Relaxed crystal structures

BaSO4 (Pnma), relaxed in r2SCAN+rVV10:
{"group": "Pnma", "cell": {"a": 8.86, "b": 5.401, "c": 7.126}, "sites": [["Ba", "4c", 0.1837, 0.25, 0.1583], ["S", "4c", 0.0646, 0.25, 0.691], ["O", "4c", 0.1876, 0.25, 0.551], ["O", "4c", 0.4146, 0.25, 0.8957], ["O", "8d", 0.0813, 0.0275, 0.8127]]}

SiSF8 (P21/m), relaxed in r2SCAN+rVV10:
{"group": "P2_1/m", "cell": {"a": 5.207, "b": 6.817, "c": 7.45, "beta": 89.12}, "sites": [["S", "2e", 0.099, 0.25, 0.2516], ["F", "2e", 0.25, 0.25, 0.4269], ["F", "4f", 0.9154, 0.0824, 0.304], ["Si", "2e", 0.3909, 0.75, 0.1846], ["F", "2e", 0.2059, 0.75, 0.0132], ["F", "2e", 0.6963, 0.75, 0.1605], ["F", "2e", 0.2606, 0.75, 0.3815], ["F", "4f", 0.3911, -0.0012, 0.1849]]}

(SF3)(BF4) (P31c), relaxed in r2SCAN+rVV10:
{"group": "P31c", "cell": {"a": 5.952, "c": 8.995}, "sites": [["S", "2b", "1/3", "2/3", 0.221], ["F", "6c", 0.2164, 0.8055, 0.3079], ["B", "2b", "1/3", "2/3", 0.653], ["F", "2b", "1/3", "2/3", 0.8054], ["F", "6c", 0.5171, 0.4381, 0.0961]]}

(SF3)(BF4) (F23), relaxed in r2SCAN+rVV10:
{"group": "F23", "cell": {"a": 14.161}, "sites": [["S", "16e", 0.1156, 0.1156, 0.1156], ["F", "48h", 0.1355, 0.0905, 0.2198], ["B", "16e", 0.8767, 0.8767, 0.8767], ["F", "16e", 0.8224, 0.8224, 0.8224], ["F", "48h", 0.9082, 0.8285, 0.9597]]}
